Relaxed point defects in ThLi2Te3 (C2/m)

Each is one defect in a periodic cell, named by the atoms that it adds and removes. Nearby atoms may have rearranged, and its site needn't be the most stable one. Unless it was free, the lattice is the bulk crystal's, which may come from another functional.

One interstitial H atom (HLi16Te24Th8, charge +1), loosely relaxed in r2SCAN+rVV10:
49
Lattice="6.3491 6.5991 -6.9958 6.3491 -6.5991 -6.9958 -8.887 6.5991 -6.9888" pbc="T T T"
Li 6.468 4.236 -17.4
Li 2.287 6.681 -17.289
Te 7.658 2.183 -15.756
Te 3.818 4.465 -15.807
Te 0.012 2.124 -15.703
Te -0.083 6.608 -15.741
Th 5.083 2.227 -13.993
Th 1.275 4.416 -13.967
Th 1.266 8.818 -13.968
Li 8.884 0.006 -13.942
Li -2.574 6.613 -13.905
H -0.514 0.724 -13.588
Te 6.352 0.026 -12.16
Te 2.513 2.161 -12.206
Te 10.132 2.199 -12.165
Te -1.279 4.41 -12.18
Te 6.31 4.434 -12.166
Te 2.551 6.614 -12.158
Te -1.274 8.839 -12.174
Te -1.254 0.046 -12.118
Li 7.604 -2.23 -10.522
Li 3.79 0.027 -10.505
Li 7.608 2.303 -10.503
Li -3.799 4.332 -10.486
Li 3.789 4.306 -10.5
Li 0.056 6.611 -10.503
Li -3.769 8.887 -10.506
Li 0.043 2.376 -10.378
Te -2.472 6.601 -8.852
Te 5.056 -2.113 -8.787
Te 1.246 0.027 -8.794
Te -2.532 2.184 -8.781
Te 5.071 2.153 -8.793
Te 1.312 4.446 -8.758
Te 5.062 6.616 -8.794
Te -6.323 4.47 -8.742
Th 6.301 4.347 -7.06
Li -4.699 6.523 -7.101
Th 6.261 -4.303 -7.032
Th 2.506 -2.163 -6.959
Li -1.269 0.012 -6.977
Th 2.532 2.213 -6.955
Th -1.243 4.404 -6.978
Te -0.004 2.204 -5.155
Te -3.807 4.441 -5.181
Te 3.829 4.44 -5.16
Te 3.812 0.017 -5.139
Li 1.256 0.002 -3.492
Li -2.534 2.294 -3.48

One interstitial H atom (HLi16Te24Th8, charge -1), loosely relaxed in r2SCAN+rVV10:
49
Lattice="6.3491 6.5991 -6.9958 6.3491 -6.5991 -6.9958 -8.887 6.5991 -6.9888" pbc="T T T"
Li 6.365 4.305 -17.499
Li 2.486 6.602 -17.541
Te -0.029 2.173 -15.763
Te 3.817 4.426 -15.79
Te -0.015 6.595 -15.817
Te 7.665 2.264 -15.744
Li 1.246 0 -13.984
Li 8.883 -0.002 -13.977
Th 5.111 2.213 -13.989
Th 1.262 4.397 -13.992
Li -2.495 6.599 -13.992
Th 1.264 8.788 -13.996
Te -1.346 -0.001 -12.211
Te 6.371 -0.005 -12.171
Te 2.535 2.18 -12.229
Te 10.082 2.252 -12.202
Te -1.259 4.391 -12.187
Te 2.524 6.594 -12.16
Te -1.259 8.799 -12.181
Te 6.25 4.43 -12.129
Li 7.605 -2.282 -10.484
Li 3.841 0.003 -10.524
Li 0.015 2.291 -10.501
Li 7.602 2.277 -10.482
Li -3.798 4.29 -10.497
Li -3.802 8.907 -10.49
Li 3.758 4.283 -10.436
Li 0.04 6.594 -10.445
Te 1.235 -0.004 -9.095
Te 5.052 -2.148 -8.775
Te 5.051 2.147 -8.771
Te -2.53 2.176 -8.796
Te -6.372 4.426 -8.773
Te -2.493 6.6 -8.786
Te 5.023 6.602 -8.802
Te 1.311 4.331 -8.742
Th 6.27 -4.372 -6.992
Li -1.201 -0.005 -7.035
Th -1.221 4.382 -7.004
Th 6.259 4.365 -6.989
Th 2.467 -1.928 -6.915
Th 2.473 1.937 -6.923
H 1.714 -0.008 -6.367
Te 3.734 4.348 -5.2
Te -3.805 4.419 -5.234
Te 4.138 0.001 -5.055
Te -0.096 2.166 -5.139
Li 1.313 -0.008 -3.531
Li -2.589 2.313 -3.445

One interstitial H atom (HLi16Te24Th8, atomic moments summing to 0.6 μB), relaxed in r2SCAN+rVV10:
49
Lattice="6.3491 6.5991 -6.9958 6.3491 -6.5991 -6.9958 -8.887 6.5991 -6.9888" pbc="T T T"
Li 6.31 4.252 -17.479
Li 2.498 6.6 -17.524
Te -0.01 2.169 -15.764
Te 7.64 2.229 -15.756
Te 3.813 4.433 -15.763
Te -0.004 6.596 -15.805
Th 5.093 2.205 -13.979
Th 1.254 4.39 -13.976
Th 1.254 8.803 -13.975
Li 4.966 6.596 -13.923
Te -1.296 -0.003 -12.159
Te 6.383 -0.004 -12.175
Te 2.515 2.164 -12.193
Te 10.108 2.221 -12.199
Te -1.299 4.425 -12.185
Te 6.305 4.439 -12.172
Te -1.301 8.767 -12.186
Te 2.509 6.597 -12.14
Li 7.614 -2.299 -10.496
Li 3.927 0.001 -10.539
Li -0.038 2.338 -10.488
Li 7.614 2.296 -10.494
Li -3.812 4.266 -10.46
Li 3.778 4.297 -10.466
Li -3.815 8.934 -10.455
Li 0.022 6.596 -10.431
Te 1.273 -0.002 -9.014
Te 5.086 -2.172 -8.792
Te -2.536 2.162 -8.769
Te 5.088 2.173 -8.794
Te -6.354 4.426 -8.767
Te 1.29 4.367 -8.761
Te -2.518 6.598 -8.799
Te 5.04 6.599 -8.799
Li 6.407 -0.005 -7.074
Th 6.305 -4.394 -6.982
Th 2.524 -2.068 -6.966
Th 2.526 2.068 -6.972
Th -1.255 4.39 -6.986
Th 6.307 4.392 -6.982
Li -5.097 6.596 -6.986
Li 2.543 6.598 -6.993
H 1.797 0.004 -6.584
Te -0.042 2.157 -5.183
Te -3.83 4.429 -5.195
Te 3.76 4.376 -5.202
Te 4.003 0.003 -5.11
Li -2.569 2.299 -3.467
Li 1.219 -0.001 -3.437
